Relaxed structures from a DFT study of CH3N(C)CH3 adsorbed on W(110)

They can include metastable forms and reference structures, such as a clean host or a free molecule. Learned potentials proposed many of the starting structures, and made any amorphous part.

A slab (C3H6NW64), relaxed in rev-vdW-DF2 with the first 32 atoms held:
74
Lattice="10.9878 0 0 -3.6626 10.3594 0 0 0 25" pbc="T T F"
W 0 0 6
W 2.747 0 6
W 5.494 0 6
W 8.241 0 6
W -0.916 2.59 6
W 1.831 2.59 6
W 4.578 2.59 6
W 7.325 2.59 6
W -1.831 5.18 6
W 0.916 5.18 6
W 3.663 5.18 6
W 6.41 5.18 6
W -2.747 7.769 6
W 0 7.769 6
W 2.747 7.769 6
W 5.494 7.769 6
W 0.916 1.295 8.243
W 3.663 1.295 8.243
W 6.41 1.295 8.243
W 9.156 1.295 8.243
W 0 3.885 8.243
W 2.747 3.885 8.243
W 5.494 3.885 8.243
W 8.241 3.885 8.243
W -0.916 6.475 8.243
W 1.831 6.475 8.243
W 4.578 6.475 8.243
W 7.325 6.475 8.243
W -1.831 9.064 8.243
W 0.916 9.064 8.243
W 3.663 9.064 8.243
W 6.41 9.064 8.243
W -0.003 0.006 10.495
W 2.742 0.01 10.495
W 5.494 0 10.482
W -0.905 2.593 10.498
W 1.851 2.602 10.463
W 4.579 2.588 10.488
W 7.328 2.588 10.486
W -1.832 5.181 10.482
W 0.914 5.181 10.492
W 3.667 5.184 10.495
W 6.413 5.177 10.491
W -0.001 7.771 10.485
W 2.746 7.768 10.489
W 5.493 7.757 10.478
W 8.231 7.772 10.493
W 4.59 10.352 10.496
W -0.009 3.895 12.643
W 2.744 3.869 12.649
W -1.768 9.026 12.644
W 3.656 9.059 12.638
W 0.914 1.276 12.731
W 3.649 1.291 12.663
W 6.414 1.291 12.655
W 9.108 1.332 12.714
W 5.49 3.875 12.661
W 8.237 3.895 12.661
W -0.918 6.474 12.659
W 1.837 6.469 12.655
W 4.583 6.463 12.651
W 7.329 6.46 12.655
W 0.926 9.067 12.656
W 6.418 9.052 12.736
C 10.517 0.436 14.022
N 6.707 9.72 14.94
H -2.191 9.326 15.046
H 4.658 10.106 15.288
C -3.085 9.3 15.696
C 5.532 9.743 15.842
H 7.761 8.278 16.073
H 5.343 8.725 16.21
H -2.906 9.999 16.531
H 9.396 0.059 16.692

A slab (C3H6NW64), relaxed in rev-vdW-DF2 with the first 32 atoms held:
74
Lattice="10.9878 0 0 -3.6626 10.3594 0 0 0 25" pbc="T T F"
W 0 0 6
W 2.747 0 6
W 5.494 0 6
W 8.241 0 6
W -0.916 2.59 6
W 1.831 2.59 6
W 4.578 2.59 6
W 7.325 2.59 6
W -1.831 5.18 6
W 0.916 5.18 6
W 3.663 5.18 6
W 6.41 5.18 6
W -2.747 7.769 6
W 0 7.769 6
W 2.747 7.769 6
W 5.494 7.769 6
W 0.916 1.295 8.243
W 3.663 1.295 8.243
W 6.41 1.295 8.243
W 9.156 1.295 8.243
W 0 3.885 8.243
W 2.747 3.885 8.243
W 5.494 3.885 8.243
W 8.241 3.885 8.243
W -0.916 6.475 8.243
W 1.831 6.475 8.243
W 4.578 6.475 8.243
W 7.325 6.475 8.243
W -1.831 9.064 8.243
W 0.916 9.064 8.243
W 3.663 9.064 8.243
W 6.41 9.064 8.243
W -0.001 0.001 10.49
W 5.493 0.001 10.491
W 8.236 0.008 10.499
W -0.906 2.589 10.488
W 1.842 2.582 10.495
W 4.587 2.587 10.5
W 7.344 2.609 10.455
W -1.831 5.18 10.489
W 0.92 5.171 10.488
W 3.661 5.18 10.49
W 6.406 5.188 10.489
W -0.012 7.746 10.455
W 2.738 7.772 10.499
W 5.483 7.777 10.495
W 8.232 7.77 10.489
W -0.91 10.351 10.5
W 8.234 3.87 12.638
W -0.904 6.486 12.638
W 0.928 1.292 12.66
W 3.663 1.295 12.7
W 6.434 1.325 12.685
W 9.161 1.288 12.662
W 0.005 3.881 12.655
W 2.754 3.874 12.66
W 5.488 3.892 12.655
W 1.84 6.473 12.662
W 4.571 6.492 12.661
W 7.324 6.476 12.658
W 0.895 9.031 12.685
W -1.84 9.068 12.655
W 3.662 9.065 12.7
W 6.391 9.066 12.66
C 5.288 0.146 14.029
N 5.116 0.268 15.38
H 6.105 2.104 15.548
H 0.054 9.079 15.548
C 5.956 1.186 16.137
C 0.869 9.528 16.137
H 6.949 0.743 16.342
H 1.619 8.741 16.344
H 5.468 1.435 17.09
H 0.469 9.905 17.09

A slab (C3H6NW64), relaxed in rev-vdW-DF2 with the first 32 atoms held:
74
Lattice="10.9878 0 0 -3.6626 10.3594 0 0 0 25" pbc="T T F"
W 0 0 6
W 2.747 0 6
W 5.494 0 6
W 8.241 0 6
W -0.916 2.59 6
W 1.831 2.59 6
W 4.578 2.59 6
W 7.325 2.59 6
W -1.831 5.18 6
W 0.916 5.18 6
W 3.663 5.18 6
W 6.41 5.18 6
W -2.747 7.769 6
W 0 7.769 6
W 2.747 7.769 6
W 5.494 7.769 6
W 0.916 1.295 8.243
W 3.663 1.295 8.243
W 6.41 1.295 8.243
W 9.156 1.295 8.243
W 0 3.885 8.243
W 2.747 3.885 8.243
W 5.494 3.885 8.243
W 8.241 3.885 8.243
W -0.916 6.475 8.243
W 1.831 6.475 8.243
W 4.578 6.475 8.243
W 7.325 6.475 8.243
W -1.831 9.064 8.243
W 0.916 9.064 8.243
W 3.663 9.064 8.243
W 6.41 9.064 8.243
W -0.001 0.001 10.485
W 8.231 0.003 10.493
W 1.832 2.59 10.482
W 4.59 2.583 10.496
W 7.322 2.596 10.495
W 10.067 2.6 10.495
W -1.812 5.192 10.463
W 0.917 5.177 10.488
W 3.666 5.178 10.486
W 6.42 5.183 10.498
W 0.004 7.773 10.495
W 2.75 7.766 10.491
W 5.493 7.771 10.482
W 8.239 7.771 10.492
W 1.83 10.347 10.478
W -0.916 10.358 10.489
W 3.656 1.29 12.637
W 9.219 1.256 12.644
W -0.918 6.459 12.649
W 7.316 6.485 12.643
W 0.926 1.298 12.655
W 6.418 1.282 12.736
W -0.014 3.881 12.663
W 2.752 3.881 12.655
W 5.446 3.921 12.715
W 8.24 3.866 12.731
W 1.828 6.465 12.661
W 4.574 6.485 12.661
W 3.667 9.05 12.655
W -1.826 9.058 12.655
W 0.921 9.053 12.651
W 6.407 9.064 12.659
C 6.856 3.025 14.022
N 6.706 1.949 14.941
H 8.795 1.551 15.046
H 4.659 2.345 15.29
C 7.9 1.525 15.696
C 5.532 1.977 15.844
H 7.757 0.503 16.071
H 5.337 0.96 16.211
H 8.081 2.223 16.532
H 5.737 2.651 16.693

A slab (C3H6NW64), relaxed in rev-vdW-DF2 with the first 32 atoms held:
74
Lattice="10.9878 0 0 -3.6626 10.3594 0 0 0 25" pbc="T T F"
W 0 0 6
W 2.747 0 6
W 5.494 0 6
W 8.241 0 6
W -0.916 2.59 6
W 1.831 2.59 6
W 4.578 2.59 6
W 7.325 2.59 6
W -1.831 5.18 6
W 0.916 5.18 6
W 3.663 5.18 6
W 6.41 5.18 6
W -2.747 7.769 6
W 0 7.769 6
W 2.747 7.769 6
W 5.494 7.769 6
W 0.916 1.295 8.243
W 3.663 1.295 8.243
W 6.41 1.295 8.243
W 9.156 1.295 8.243
W 0 3.885 8.243
W 2.747 3.885 8.243
W 5.494 3.885 8.243
W 8.241 3.885 8.243
W -0.916 6.475 8.243
W 1.831 6.475 8.243
W 4.578 6.475 8.243
W 7.325 6.475 8.243
W -1.831 9.064 8.243
W 0.916 9.064 8.243
W 3.663 9.064 8.243
W 6.41 9.064 8.243
W -0.892 2.61 10.449
W 2.736 7.74 10.449
W 2.745 0.003 10.489
W 8.235 0.004 10.489
W 10.982 0.005 10.501
W 1.841 2.588 10.487
W 4.592 2.58 10.5
W 7.334 2.588 10.499
W -1.834 5.186 10.489
W 0.917 5.178 10.49
W 3.668 5.171 10.487
W 6.406 5.181 10.489
W -0.007 7.77 10.489
W 5.487 7.773 10.501
W 8.229 7.778 10.497
W 1.836 10.352 10.499
W -0.003 3.873 12.638
W 8.242 3.894 12.643
W 1.842 6.481 12.638
W 0.907 9.06 12.643
W 0.931 1.29 12.666
W 3.66 1.291 12.666
W 9.194 1.328 12.661
W 2.751 3.882 12.659
W 5.496 3.888 12.666
W -0.915 6.474 12.66
W 4.588 6.462 12.666
W 7.315 6.494 12.663
W 3.644 9.018 12.661
W -1.853 9.067 12.663
W 6.423 9.055 12.715
W 6.373 1.32 12.753
C 7.925 0.223 13.941
N 7.152 0.768 14.997
H 8.353 2.494 15.213
H 2.265 9.418 15.21
C 7.758 1.818 15.842
C 2.702 10.204 15.841
H 5.563 0.405 16.34
H 6.962 2.385 16.342
H 8.416 1.352 16.596
H 3.361 9.739 16.594
